Relaxed point defects in Ru3SeS5 (P21)

Each is one defect in a periodic cell, named by the atoms that it adds and removes. Nearby atoms may have rearranged, and its site needn't be the most stable one. Unless it was free, the lattice is the bulk crystal's, which may come from another functional.

Ru in place of one S atom (Ru49S79Se16, charge +4), relaxed in r2SCAN:
144
Lattice="0 -11.3836 0 11.3822 -5.6918 0.011 -0.0132 0 17.0759" pbc="T T T"
S 0.661 -0.617 0.745
Se 7.886 -14.877 0.788
S 6.398 -12.041 0.801
Se 7.902 -9.187 0.798
Se 2.151 -9.124 0.787
S 0.64 -6.296 0.774
S 6.37 -6.272 0.806
Se 2.179 -3.466 0.768
Ru 2.881 -11.33 1.41
Ru 5.663 -8.418 1.412
Ru 5.662 -14.148 1.454
Ru 11.334 -14.146 1.452
Ru 8.501 -11.416 1.508
Ru 11.352 -8.455 1.455
Ru 2.796 -5.697 1.508
Ru 8.502 -5.716 1.507
Se 10.732 -16.393 2.136
Se 10.723 -10.691 2.148
S 3.499 -2.153 2.131
S 9.18 -13.558 2.168
Se 5.081 -10.713 2.185
S 3.47 -7.8 2.186
S 9.193 -7.849 2.166
Se 5.019 -4.993 2.157
S 6.335 -13.585 3.7
S 7.912 -10.759 3.724
S 2.211 -10.737 3.695
S 0.625 -7.879 3.678
S 6.331 -7.876 3.746
S 7.903 -5.059 3.717
S 2.192 -5.044 3.709
S 0.641 -2.185 3.666
Ru 8.541 -14.232 4.326
Ru 0.024 -11.387 4.341
Ru 2.847 -8.531 4.306
Ru 8.537 -8.54 4.32
Ru 2.845 -2.834 4.307
Ru 5.71 -11.392 4.38
Ru 0.012 -5.693 4.357
Ru 5.7 -5.702 4.367
S 10.747 -14.862 4.963
S 3.488 -12.024 4.957
S 9.181 -12.027 4.977
S 5.045 -9.17 4.979
S 10.745 -9.169 4.969
S 3.482 -6.32 4.972
S 9.184 -6.33 4.972
S 5.052 -3.475 4.964
S 7.895 -14.877 6.522
S 6.327 -12.038 6.55
S 2.199 -9.179 6.512
S 7.893 -9.184 6.525
S 0.635 -6.338 6.529
S 2.201 -3.486 6.505
S 0.636 -0.647 6.523
S 6.329 -6.339 6.552
Ru 2.838 -11.392 7.132
Ru 8.528 -11.397 7.146
Ru -0.004 -8.544 7.13
Ru 5.682 -8.543 7.147
Ru 2.839 -5.7 7.137
Ru 8.533 -5.707 7.15
Ru 5.687 -2.854 7.143
Ru -0.006 -2.85 7.128
S 10.739 -16.45 7.767
S 9.168 -13.607 7.768
S 5.043 -10.756 7.767
S 10.737 -10.757 7.769
S 3.476 -7.908 7.759
S 9.166 -7.915 7.773
S 5.048 -5.067 7.775
S 3.476 -2.22 7.757
S 6.319 -13.613 9.33
S 2.191 -10.765 9.316
S 7.884 -10.762 9.331
S 0.624 -7.913 9.315
S 6.315 -7.917 9.338
S 2.19 -5.069 9.321
S 7.886 -5.077 9.339
S 0.623 -2.225 9.316
Ru 2.824 -8.557 9.937
Ru 2.828 -2.866 9.942
Ru 8.52 -14.251 9.952
Ru 5.673 -11.401 9.951
Ru 11.363 -11.395 9.954
Ru 8.513 -8.556 9.958
Ru 5.67 -5.707 9.968
Ru 11.363 -5.706 9.957
S 10.713 -14.887 10.556
S 3.464 -12.041 10.558
S 9.157 -12.04 10.567
S 5.03 -9.19 10.564
S 10.714 -9.195 10.561
S 3.462 -6.341 10.563
S 9.149 -6.349 10.587
S 5.029 -3.512 10.563
S 7.877 -14.897 12.132
S 6.322 -12.047 12.112
S 2.166 -9.202 12.092
S 7.855 -9.198 12.137
S 0.614 -6.339 12.115
S 2.174 -3.494 12.111
S 0.603 -0.656 12.116
S 6.293 -6.36 12.175
Ru 11.354 -14.266 12.727
Ru 11.344 -8.565 12.731
Ru 5.662 -2.862 12.735
Ru 2.819 -11.401 12.755
Ru 8.522 -11.417 12.766
Ru 5.605 -8.592 12.766
Ru 2.821 -5.703 12.759
Ru 8.504 -5.726 12.786
S 3.44 -7.883 13.32
S 10.716 -16.455 13.401
S 9.169 -13.629 13.379
S 5.035 -10.761 13.361
S 10.742 -10.756 13.398
S 9.128 -7.941 13.405
S 5.04 -5.07 13.425
S 3.473 -2.237 13.358
S 7.945 -10.764 14.9
S 2.162 -10.73 14.872
Se 0.623 -7.877 14.938
S 2.183 -5.018 14.92
Se 0.652 -2.192 14.933
Se 6.36 -13.598 14.962
S 7.867 -5.071 14.957
Se 6.135 -8.086 15.16
Ru 2.953 -8.546 15.528
Ru 8.58 -14.279 15.601
Ru 0.032 -11.33 15.621
Ru 5.773 -11.248 15.604
Ru 8.532 -8.623 15.618
Ru 0.038 -5.637 15.629
Ru 2.889 -2.886 15.57
Ru 5.695 -5.664 15.684
Se 3.493 -12.063 16.241
S 10.721 -14.889 16.324
Se 9.207 -12.06 16.324
S 10.706 -9.177 16.308
Se 9.179 -6.371 16.314
Se 3.484 -6.3 16.318
S 5.04 -3.5 16.323
Ru 4.583 -9.629 16.789

Ru in place of one S atom (Ru49S79Se16, charge -2), loosely relaxed in r2SCAN:
144
Lattice="0 -11.3836 0 11.3822 -5.6918 0.011 -0.0132 0 17.0759" pbc="T T T"
Se 7.864 -14.877 0.771
S 6.343 -12.021 0.765
Se 2.175 -9.185 0.763
Se 7.862 -9.185 0.777
S 0.652 -6.33 0.755
S 6.343 -6.33 0.773
Se 2.174 -3.494 0.763
S 0.652 -0.639 0.757
Ru 5.651 -14.159 1.452
Ru 11.343 -14.16 1.453
Ru 2.792 -11.408 1.493
Ru 8.486 -11.407 1.498
Ru 5.65 -8.468 1.467
Ru 11.345 -8.471 1.457
Ru 2.793 -5.716 1.495
Ru 8.486 -5.715 1.501
Se 10.706 -16.395 2.137
S 9.178 -13.551 2.148
Se 5.011 -10.704 2.135
Se 10.705 -10.705 2.138
S 3.488 -7.857 2.148
Se 5.013 -5.011 2.136
S 3.487 -2.166 2.145
S 9.181 -7.859 2.152
S 6.328 -13.585 3.665
S 2.182 -10.754 3.686
S 7.873 -10.757 3.692
S 0.636 -7.889 3.655
S 6.328 -7.891 3.672
S 2.182 -5.063 3.687
S 7.874 -5.066 3.692
S 0.638 -2.198 3.659
Ru 8.527 -14.247 4.315
Ru 2.832 -8.55 4.312
Ru 8.529 -8.554 4.319
Ru 0.002 -5.711 4.35
Ru 2.836 -2.858 4.312
Ru 0.003 -0.021 4.348
Ru 5.695 -11.407 4.354
Ru 5.695 -5.71 4.357
S 10.724 -14.886 4.957
S 3.485 -12.044 4.96
S 9.172 -12.046 4.963
S 5.03 -9.198 4.96
S 10.727 -9.192 4.964
S 3.483 -6.352 4.962
S 9.175 -6.355 4.967
S 5.032 -3.501 4.953
S 7.878 -14.896 6.497
S 6.325 -12.052 6.519
S 2.18 -9.192 6.496
S 7.88 -9.2 6.503
S 0.633 -6.353 6.513
S 6.33 -6.361 6.519
S 2.193 -3.502 6.496
S 0.639 -0.66 6.512
Ru 11.352 -14.244 7.128
Ru 2.834 -11.403 7.135
Ru 8.527 -11.407 7.141
Ru 5.678 -8.561 7.112
Ru 2.833 -5.709 7.134
Ru 8.529 -5.714 7.143
Ru -0.004 -2.857 7.124
Ru 5.683 -2.875 7.121
S 10.729 -16.451 7.774
S 9.161 -13.612 7.766
S 5.034 -10.759 7.776
S 10.729 -10.757 7.77
S 3.471 -7.904 7.756
S 9.182 -7.912 7.77
S 5.039 -5.072 7.771
S 3.486 -2.221 7.764
S 6.333 -13.658 9.302
S 7.902 -10.765 9.32
S 2.192 -10.749 9.31
S 0.58 -7.9 9.295
S 6.362 -7.885 9.324
S 2.194 -5.064 9.318
S 7.887 -5.071 9.323
S 0.646 -2.216 9.31
Ru 8.522 -14.266 9.948
Ru 5.7 -11.435 9.931
Ru 8.573 -8.555 9.947
Ru 2.802 -8.518 9.918
Ru 2.842 -2.855 9.943
Ru -0.006 -0.009 9.944
Ru 11.363 -11.391 9.951
Ru 5.679 -5.673 9.954
Ru 5.068 -9.183 10.513
S 10.71 -14.892 10.57
S 3.489 -12.033 10.581
S 9.167 -12.046 10.583
S 10.742 -9.199 10.571
S 3.487 -6.352 10.585
S 9.185 -6.354 10.595
S 5.034 -3.513 10.567
S 7.882 -14.888 12.128
S 6.334 -12.031 12.127
S 2.195 -9.191 12.109
S 7.889 -9.196 12.119
S 0.639 -6.343 12.117
S 6.341 -6.331 12.133
S 2.197 -3.5 12.118
S 0.642 -0.647 12.122
Ru 11.362 -14.246 12.732
Ru 5.705 -8.525 12.749
Ru -0.007 -2.861 12.724
Ru 5.677 -2.854 12.731
Ru 2.851 -11.389 12.762
Ru 8.532 -11.393 12.773
Ru 2.843 -5.702 12.769
Ru 8.538 -5.702 12.779
S 10.743 -16.426 13.422
S 9.191 -13.596 13.397
S 5.051 -10.731 13.41
S 10.744 -10.733 13.418
S 3.51 -7.903 13.388
S 9.193 -7.908 13.406
S 5.053 -5.041 13.427
S 3.501 -2.21 13.39
S 2.2 -10.7 14.933
S 7.886 -10.696 14.942
Se 0.677 -7.855 14.936
S 2.199 -5.012 14.934
S 7.887 -5.011 14.945
Se 0.677 -2.163 14.944
Se 6.365 -13.54 14.95
Se 6.377 -7.838 14.985
Ru 8.581 -14.254 15.592
Ru 0.034 -11.313 15.627
Ru 5.721 -11.309 15.638
Ru 2.889 -8.559 15.583
Ru 8.591 -8.559 15.607
Ru 0.032 -5.623 15.625
Ru 2.892 -2.869 15.584
Ru 5.72 -5.612 15.651
S 10.722 -14.865 16.323
Se 3.505 -12.028 16.312
Se 9.196 -12.029 16.316
S 5.025 -9.172 16.339
S 10.727 -9.178 16.328
Se 3.508 -6.339 16.316
Se 9.201 -6.336 16.322
S 5.031 -3.475 16.323

Ru in place of one S atom (Ru49S79Se16, charge +1, atomic moments summing to 1 μB), loosely relaxed in r2SCAN:
144
Lattice="0 -11.3836 0 11.3822 -5.6918 0.011 -0.0132 0 17.0759" pbc="T T T"
Se 7.869 -14.873 0.779
S 6.337 -12.017 0.772
Se 2.178 -9.181 0.773
Se 7.87 -9.181 0.783
S 0.645 -6.327 0.765
S 6.336 -6.322 0.779
Se 2.176 -3.49 0.774
S 0.645 -0.635 0.767
Ru 5.648 -14.161 1.451
Ru 11.341 -14.164 1.454
Ru 2.795 -11.408 1.493
Ru 8.485 -11.409 1.498
Ru 5.648 -8.469 1.455
Ru 11.339 -8.472 1.456
Ru 2.794 -5.716 1.494
Ru 8.486 -5.717 1.501
Se 10.711 -16.404 2.133
S 9.173 -13.556 2.145
Se 5.019 -10.71 2.129
Se 10.71 -10.712 2.132
S 3.481 -7.863 2.143
Se 5.018 -5.017 2.13
S 3.48 -2.172 2.141
S 9.173 -7.865 2.15
S 6.321 -13.59 3.671
S 2.19 -10.761 3.693
S 7.883 -10.762 3.699
S 0.63 -7.897 3.664
S 6.323 -7.896 3.675
S 2.189 -5.069 3.693
S 7.881 -5.07 3.699
S 0.629 -2.206 3.666
Ru 8.527 -14.243 4.316
Ru 2.837 -8.55 4.317
Ru 8.525 -8.55 4.323
Ru 2.836 -2.859 4.313
Ru 5.697 -11.401 4.363
Ru 0.006 -5.709 4.35
Ru 5.696 -5.71 4.358
Ru 0.007 -0.018 4.352
S 10.733 -14.877 4.949
S 5.041 -3.491 4.945
S 3.476 -12.037 4.951
S 9.169 -12.037 4.954
S 5.041 -9.185 4.952
S 10.735 -9.183 4.953
S 3.477 -6.342 4.952
S 9.17 -6.345 4.956
S 7.885 -14.887 6.501
S 6.33 -12.048 6.523
S 2.185 -9.19 6.499
S 7.887 -9.197 6.507
S 0.63 -6.346 6.516
S 6.327 -6.349 6.522
S 2.198 -3.498 6.5
S 0.632 -0.656 6.516
Ru 11.364 -14.242 7.13
Ru 2.832 -11.4 7.137
Ru 8.527 -11.407 7.139
Ru 5.667 -8.567 7.126
Ru 2.834 -5.709 7.137
Ru 8.53 -5.712 7.141
Ru -0.001 -2.857 7.123
Ru 5.686 -2.864 7.125
S 3.463 -7.912 7.742
S 10.736 -16.456 7.765
S 9.163 -13.616 7.756
S 5.03 -10.766 7.751
S 10.738 -10.763 7.763
S 9.186 -7.915 7.757
S 5.043 -5.066 7.759
S 3.478 -2.228 7.754
S 6.337 -13.648 9.305
S 2.186 -10.771 9.309
S 7.913 -10.773 9.316
S 0.581 -7.908 9.301
S 6.423 -7.83 9.295
S 2.195 -5.07 9.317
S 7.901 -5.062 9.321
S 0.638 -2.224 9.311
Ru 8.531 -14.253 9.949
Ru 5.659 -11.373 9.95
Ru 2.858 -8.573 9.938
Ru 8.58 -8.556 9.948
Ru 2.843 -2.861 9.942
Ru -0.008 -0.008 9.946
Ru 11.367 -11.394 9.954
Ru 5.673 -5.665 9.951
Ru 5.106 -9.134 10.481
S 10.729 -14.883 10.566
S 3.464 -12.035 10.59
S 9.162 -12.041 10.583
S 10.749 -9.198 10.569
S 3.477 -6.329 10.583
S 9.181 -6.345 10.588
S 5.039 -3.493 10.566
S 7.893 -14.878 12.134
S 6.327 -12.024 12.139
S 2.203 -9.198 12.131
S 7.906 -9.2 12.127
S 0.629 -6.334 12.129
S 6.328 -6.306 12.146
S 2.198 -3.494 12.128
S 0.627 -0.644 12.133
Ru 11.366 -14.245 12.73
Ru 5.665 -8.558 12.692
Ru 11.365 -8.554 12.737
Ru 5.676 -2.855 12.728
Ru 2.844 -11.397 12.771
Ru 8.532 -11.396 12.772
Ru 2.844 -5.703 12.767
Ru 8.537 -5.704 12.776
S 10.747 -16.434 13.419
S 9.186 -13.606 13.394
S 5.045 -10.751 13.408
S 10.747 -10.742 13.419
S 3.485 -7.906 13.388
S 9.185 -7.912 13.401
S 5.054 -5.045 13.421
S 3.492 -2.227 13.391
S 2.197 -10.712 14.948
S 7.891 -10.71 14.95
S 2.199 -5.02 14.943
Se 6.36 -13.553 14.96
Se 0.668 -7.866 14.95
Se 6.369 -7.847 14.989
S 7.893 -5.018 14.952
Se 0.667 -2.173 14.954
Ru 8.583 -14.259 15.592
Ru 0.028 -11.319 15.63
Ru 5.717 -11.312 15.634
Ru 2.895 -8.565 15.583
Ru 8.585 -8.564 15.597
Ru 0.028 -5.629 15.627
Ru 5.718 -5.618 15.642
Ru 2.889 -2.875 15.587
S 10.727 -14.866 16.322
Se 3.498 -12.029 16.309
Se 9.189 -12.029 16.314
S 5.035 -9.171 16.32
S 10.728 -9.176 16.324
Se 3.498 -6.335 16.311
Se 9.192 -6.336 16.318
S 5.033 -3.475 16.32

Ru in place of one S atom (Ru49S79Se16, charge +3, atomic moments summing to 1 μB), loosely relaxed in r2SCAN:
144
Lattice="0 -11.3836 0 11.3822 -5.6918 0.011 -0.0132 0 17.0759" pbc="T T T"
S 0.656 -0.618 0.749
Se 7.882 -14.878 0.789
S 6.388 -12.035 0.798
Se 7.896 -9.188 0.798
Se 2.164 -9.135 0.781
S 0.641 -6.303 0.773
S 6.356 -6.283 0.799
Se 2.177 -3.469 0.771
Ru 2.857 -11.349 1.433
Ru 5.67 -8.426 1.444
Ru 5.659 -14.15 1.454
Ru 11.336 -14.15 1.455
Ru 8.5 -11.415 1.509
Ru 11.346 -8.456 1.456
Ru 2.798 -5.7 1.504
Ru 8.498 -5.717 1.508
Se 10.726 -16.396 2.137
Se 10.722 -10.694 2.147
S 3.495 -2.155 2.135
S 9.18 -13.557 2.167
Se 5.069 -10.71 2.173
S 9.185 -7.853 2.168
S 3.474 -7.811 2.183
Se 5.02 -4.997 2.156
S 6.333 -13.585 3.695
S 7.905 -10.76 3.724
S 2.208 -10.74 3.696
S 0.629 -7.883 3.677
S 7.899 -5.062 3.716
S 2.193 -5.048 3.706
S 0.639 -2.189 3.667
S 6.334 -7.877 3.751
Ru 8.54 -14.235 4.326
Ru 0.02 -11.391 4.344
Ru 2.845 -8.532 4.312
Ru 8.538 -8.543 4.331
Ru 2.842 -2.839 4.31
Ru 5.708 -11.398 4.38
Ru 0.013 -5.697 4.356
Ru 5.702 -5.699 4.375
S 10.745 -14.865 4.962
S 3.487 -12.026 4.956
S 9.18 -12.029 4.975
S 5.047 -9.173 4.979
S 10.745 -9.173 4.967
S 3.483 -6.323 4.97
S 9.182 -6.334 4.975
S 5.049 -3.475 4.963
S 7.893 -14.878 6.52
S 6.33 -12.036 6.546
S 2.198 -9.181 6.512
S 7.894 -9.186 6.527
S 0.637 -6.339 6.527
S 2.2 -3.488 6.506
S 0.637 -0.649 6.523
S 6.328 -6.341 6.552
Ru 2.838 -11.394 7.132
Ru 8.531 -11.399 7.149
Ru -0.004 -8.544 7.13
Ru 2.839 -5.702 7.14
Ru -0.005 -2.851 7.128
Ru 5.686 -2.852 7.144
Ru 5.683 -8.548 7.151
Ru 8.531 -5.707 7.153
S 10.738 -16.451 7.767
S 9.168 -13.609 7.768
S 5.044 -10.759 7.77
S 10.738 -10.757 7.768
S 3.477 -7.909 7.761
S 9.168 -7.915 7.775
S 5.048 -5.066 7.775
S 3.476 -2.221 7.758
S 6.318 -13.611 9.329
S 2.191 -10.765 9.315
S 7.886 -10.762 9.33
S 0.626 -7.915 9.314
S 6.317 -7.917 9.336
S 2.191 -5.067 9.321
S 7.884 -5.076 9.339
S 0.623 -2.225 9.314
Ru 2.825 -8.558 9.937
Ru 2.827 -2.864 9.943
Ru 8.52 -14.251 9.951
Ru 5.679 -11.399 9.954
Ru 11.363 -11.396 9.953
Ru 8.515 -8.555 9.958
Ru 5.668 -5.709 9.965
Ru 11.363 -5.706 9.956
S 10.714 -14.888 10.556
S 3.467 -12.04 10.558
S 9.158 -12.041 10.569
S 5.031 -9.189 10.565
S 10.715 -9.196 10.561
S 3.46 -6.341 10.566
S 9.151 -6.348 10.587
S 5.028 -3.512 10.563
S 7.876 -14.896 12.132
S 6.323 -12.047 12.116
S 2.165 -9.202 12.094
S 7.859 -9.196 12.138
S 0.614 -6.337 12.117
S 2.174 -3.496 12.114
S 0.606 -0.653 12.117
S 6.296 -6.356 12.17
Ru 11.35 -14.261 12.725
Ru 11.343 -8.562 12.729
Ru 5.66 -2.866 12.732
Ru 2.821 -11.402 12.751
Ru 8.525 -11.412 12.765
Ru 5.614 -8.588 12.764
Ru 2.821 -5.702 12.761
Ru 8.508 -5.722 12.785
S 3.447 -7.886 13.32
S 10.718 -16.45 13.403
S 9.168 -13.626 13.382
S 5.034 -10.761 13.361
S 10.74 -10.752 13.401
S 9.133 -7.935 13.406
S 5.041 -5.07 13.424
S 3.473 -2.236 13.364
S 7.94 -10.755 14.906
S 2.164 -10.731 14.876
Se 0.621 -7.873 14.939
S 2.182 -5.017 14.928
Se 0.652 -2.189 14.935
Se 6.361 -13.601 14.963
S 7.868 -5.066 14.955
Se 6.16 -8.06 15.144
Ru 2.944 -8.551 15.518
Ru 8.579 -14.279 15.601
Ru 0.027 -11.328 15.62
Ru 5.766 -11.259 15.591
Ru 8.541 -8.616 15.616
Ru 0.03 -5.636 15.629
Ru 2.885 -2.883 15.574
Ru 5.695 -5.656 15.676
S 10.721 -14.886 16.327
Se 9.201 -12.058 16.326
Se 3.492 -12.047 16.256
S 10.71 -9.176 16.312
Se 9.175 -6.368 16.316
Se 3.488 -6.308 16.316
S 5.036 -3.496 16.322
Ru 4.643 -9.565 16.715

Se in place of one Ru atom (Ru47S80Se17, charge +2), loosely relaxed in r2SCAN:
144
Lattice="0 -11.3836 0 11.3822 -5.6918 0.011 -0.0132 0 17.0759" pbc="T T T"
Se 7.871 -14.872 0.786
S 6.34 -12.018 0.79
Se 2.184 -9.168 0.803
Se 7.873 -9.18 0.786
S 0.646 -6.322 0.776
S 6.338 -6.323 0.779
Se 2.176 -3.487 0.784
S 0.64 -0.632 0.78
Ru 5.65 -14.161 1.453
Ru 11.342 -14.16 1.461
Ru 2.799 -11.409 1.502
Ru 8.487 -11.409 1.504
Ru 5.653 -8.468 1.453
Ru 11.34 -8.469 1.457
Ru 2.798 -5.713 1.497
Ru 8.486 -5.715 1.5
Se 10.708 -16.398 2.14
Se 5.021 -10.707 2.137
Se 10.711 -10.709 2.138
Se 5.022 -5.017 2.133
S 3.484 -2.171 2.146
S 9.174 -13.554 2.152
S 3.489 -7.855 2.153
S 9.174 -7.862 2.151
S 6.323 -13.588 3.677
S 2.192 -10.757 3.697
S 7.885 -10.759 3.704
S 0.632 -7.893 3.674
S 6.325 -7.896 3.678
S 2.192 -5.067 3.697
S 7.885 -5.067 3.702
S 0.63 -2.204 3.67
Ru 8.53 -14.238 4.319
Ru 2.841 -8.545 4.317
Ru 8.53 -8.547 4.319
Ru 2.836 -2.856 4.311
Ru 5.7 -11.4 4.359
Ru 0.009 -5.706 4.353
Ru 5.701 -5.709 4.357
Ru 0.009 -0.016 4.351
S 3.48 -12.032 4.949
S 5.049 -9.179 4.949
S 5.047 -3.49 4.946
S 10.737 -14.871 4.953
S 9.171 -12.032 4.959
S 10.736 -9.18 4.953
S 3.482 -6.34 4.952
S 9.171 -6.341 4.956
S 7.892 -14.879 6.503
S 6.331 -12.039 6.521
S 2.198 -9.187 6.498
S 7.892 -9.188 6.505
S 0.636 -6.344 6.516
S 6.328 -6.345 6.522
S 2.196 -3.503 6.492
S 0.637 -0.655 6.512
Ru 2.834 -11.397 7.125
Ru 8.531 -11.399 7.142
Ru -0.003 -8.545 7.124
Ru 5.69 -8.547 7.132
Ru 2.838 -5.71 7.134
Ru 8.53 -5.706 7.138
Ru -0.004 -2.858 7.126
Ru 5.689 -2.858 7.128
S 10.737 -16.45 7.747
S 5.056 -10.76 7.745
S 3.484 -7.915 7.746
S 3.477 -2.237 7.726
S 9.17 -13.605 7.756
S 10.739 -10.763 7.762
S 9.168 -7.915 7.755
S 5.049 -5.072 7.753
S 6.331 -13.613 9.306
S 2.187 -10.755 9.311
S 7.899 -10.757 9.322
S 0.628 -7.907 9.3
S 6.324 -7.916 9.313
S 2.197 -5.079 9.312
S 7.89 -5.066 9.314
S 0.625 -2.234 9.298
Ru 8.53 -14.241 9.944
Ru 5.679 -11.401 9.938
Ru 8.526 -8.551 9.945
Ru 2.834 -8.54 9.942
Ru 5.681 -5.701 9.945
Ru 11.358 -5.705 9.944
Ru 2.844 -2.87 9.926
Ru 11.371 -11.391 9.956
S 3.523 -12.1 10.411
S 5.049 -3.511 10.55
S 10.721 -14.873 10.552
S 9.166 -12.032 10.578
S 5.041 -9.191 10.556
S 10.72 -9.196 10.557
S 3.478 -6.333 10.567
S 9.139 -6.336 10.565
S 7.897 -14.878 12.122
S 6.329 -12.04 12.127
S 7.895 -9.182 12.126
S 2.138 -9.021 12.078
S 0.617 -6.308 12.131
S 6.326 -6.329 12.124
S 2.191 -3.5 12.108
S 0.463 -0.69 12.06
Ru 11.358 -14.231 12.731
Ru 5.683 -8.558 12.734
Ru 11.349 -8.545 12.728
Ru 5.679 -2.874 12.731
Se 2.842 -11.394 12.771
Ru 8.541 -11.4 12.771
Ru 2.84 -5.7 12.764
Ru 8.521 -5.694 12.77
S 10.734 -16.417 13.421
S 9.174 -13.603 13.4
S 10.736 -10.744 13.428
S 3.497 -7.903 13.399
S 9.173 -7.915 13.396
S 5.064 -5.074 13.41
S 3.552 -2.388 13.432
S 5.214 -10.689 13.486
S 2.195 -5.026 14.948
S 7.892 -5.018 14.948
Se 6.366 -13.562 14.968
S 7.916 -10.715 14.96
Se 0.657 -7.853 14.961
Se 6.366 -7.856 14.964
Se 0.663 -2.171 14.954
S 2.152 -10.647 15.104
Ru 8.581 -14.258 15.597
Ru 0.029 -11.31 15.644
Ru 5.732 -11.312 15.641
Ru 2.885 -8.555 15.599
Ru 8.584 -8.567 15.594
Ru 0.029 -5.622 15.635
Ru 5.722 -5.625 15.635
Ru 2.894 -2.882 15.583
S 10.719 -14.859 16.337
Se 3.516 -12.036 16.32
Se 9.194 -12.031 16.327
S 5.042 -9.159 16.333
S 10.724 -9.171 16.33
Se 3.503 -6.324 16.318
Se 9.182 -6.338 16.319
S 5.038 -3.485 16.329

Se in place of one Ru atom (Ru47S80Se17, charge +4), loosely relaxed in r2SCAN:
144
Lattice="0 -11.3836 0 11.3822 -5.6918 0.011 -0.0132 0 17.0759" pbc="T T T"
S 0.468 -6.382 0.658
S 6.35 -6.33 0.749
Se 2.129 -3.352 0.709
Se 7.881 -14.866 0.765
S 6.351 -12.015 0.765
Se 2.173 -9.187 0.761
Se 7.877 -9.179 0.771
S 0.632 -0.611 0.761
Ru 5.644 -14.171 1.444
Ru 11.34 -14.144 1.449
Ru 5.642 -8.462 1.45
Ru 2.793 -11.417 1.492
Ru 8.48 -11.402 1.502
Ru 11.337 -8.474 1.46
Se 2.789 -5.716 1.497
Ru 8.483 -5.718 1.496
Se 10.701 -16.4 2.138
Se 5.03 -10.738 2.128
S 9.161 -13.555 2.158
Se 10.703 -10.698 2.153
S 3.554 -8.039 2.218
S 9.163 -7.861 2.156
Se 5.161 -4.974 2.19
S 3.485 -2.169 2.152
S 6.325 -13.58 3.693
S 2.184 -10.769 3.708
S 7.884 -10.758 3.71
S 0.621 -7.896 3.681
S 6.329 -7.901 3.698
S 7.904 -5.068 3.719
S 0.612 -2.191 3.682
S 2.141 -4.993 3.887
Ru 8.53 -14.237 4.324
Ru 2.838 -8.549 4.316
Ru 8.528 -8.546 4.326
Ru 2.834 -2.852 4.319
Ru 5.696 -11.397 4.36
Ru 0.012 -5.702 4.363
Ru 5.686 -5.709 4.365
Ru 0 -0.01 4.356
S 10.73 -14.868 4.97
S 3.479 -12.016 4.97
S 9.16 -12.031 4.971
S 5.053 -9.184 4.972
S 10.726 -9.169 4.976
S 3.482 -6.344 4.984
S 9.168 -6.338 4.974
S 5.046 -3.468 4.977
S 7.893 -14.871 6.521
S 6.327 -12.028 6.538
S 2.196 -9.19 6.523
S 7.891 -9.182 6.52
S 0.625 -6.342 6.548
S 6.332 -6.335 6.546
S 2.201 -3.474 6.542
S 0.632 -0.647 6.531
Ru 2.839 -11.391 7.141
Ru 8.53 -11.393 7.144
Ru -0.005 -8.545 7.129
Ru 5.686 -8.542 7.137
Ru 11.375 -8.54 7.144
Ru 8.528 -5.703 7.146
Ru 5.687 -2.847 7.14
Ru 2.844 -5.705 7.151
S 10.737 -16.449 7.772
S 9.168 -13.602 7.769
S 5.048 -10.753 7.77
S 10.734 -10.756 7.777
S 3.48 -7.912 7.766
S 9.168 -7.91 7.77
S 5.048 -5.059 7.772
S 3.482 -2.211 7.769
S 6.325 -13.602 9.328
S 2.199 -10.757 9.328
S 7.893 -10.756 9.33
S 0.63 -7.912 9.32
S 6.324 -7.91 9.327
S 2.2 -5.063 9.33
S 7.893 -5.064 9.332
S 0.631 -2.219 9.321
Ru 8.529 -14.24 9.946
Ru 5.681 -11.389 9.95
Ru 2.837 -8.551 9.941
Ru 8.528 -8.549 9.948
Ru 2.838 -2.855 9.945
Ru 11.373 -11.388 9.956
Ru 5.681 -5.697 9.95
Ru 11.371 -5.699 9.955
S 10.727 -14.881 10.556
S 3.476 -12.029 10.57
S 9.165 -12.03 10.575
S 5.038 -9.188 10.553
S 10.727 -9.187 10.559
S 3.477 -6.339 10.567
S 9.164 -6.339 10.577
S 5.039 -3.494 10.554
S 7.889 -14.876 12.122
S 6.32 -12.021 12.127
S 2.192 -9.192 12.113
S 7.886 -9.184 12.123
S 0.629 -6.339 12.118
S 6.324 -6.332 12.126
S 2.193 -3.493 12.115
S 0.628 -0.643 12.118
Ru 11.361 -14.247 12.725
Ru 5.671 -8.55 12.722
Ru 11.362 -8.554 12.73
Ru 5.672 -2.858 12.726
Ru 2.839 -11.395 12.763
Ru 8.531 -11.389 12.765
Ru 2.837 -5.7 12.757
Ru 8.533 -5.702 12.77
S 10.744 -16.437 13.4
S 9.178 -13.606 13.374
S 5.054 -10.74 13.397
S 10.733 -10.748 13.389
S 3.487 -7.929 13.354
S 9.182 -7.911 13.379
S 5.067 -5.045 13.388
S 3.491 -2.211 13.364
Se 6.365 -13.552 14.938
S 2.198 -10.722 14.923
S 7.889 -10.707 14.925
Se 0.663 -7.883 14.925
Se 6.366 -7.869 14.936
S 2.198 -5.013 14.902
S 7.901 -5.021 14.929
Se 0.664 -2.169 14.931
Ru 8.58 -14.257 15.584
Ru 0.031 -11.318 15.627
Ru 5.724 -11.32 15.631
Ru 2.886 -8.573 15.584
Ru 8.579 -8.566 15.583
Ru 0.041 -5.63 15.632
Ru 5.728 -5.62 15.628
Ru 2.896 -2.882 15.577
Se 3.546 -6.383 16.15
S 10.721 -14.873 16.303
Se 3.504 -12.021 16.293
Se 9.161 -12.022 16.292
S 5.049 -9.181 16.305
S 10.717 -9.166 16.301
Se 9.189 -6.337 16.302
S 5.048 -3.473 16.301
